Relaxed surfaces of HgMnFe2 (P4/nmm)

Miller indices refer to the conventional cell with roughly a = 2.9 Å, c = 13.7 Å. A slab's termination, or an adsorbate's site, needn't be the most stable one. Unless it was free, the lattice is the bulk crystal's, which may come from another functional.

A (001) slab (4 Fe, 2 Hg and 2 Mn atoms, net moment 18.6 μB), relaxed in r2SCAN:
8
Lattice="3.0103 0 0 0 3.0103 0 0 0 25.1455" pbc="T T F"
Hg 2.258 2.258 7.076
Mn 0.753 0.753 9.071
Fe 2.258 2.258 10.606
Fe 0.753 0.753 11.876
Fe 2.258 2.258 13.269
Fe 0.753 0.753 14.54
Mn 2.258 2.258 16.075
Hg 0.753 0.753 18.07
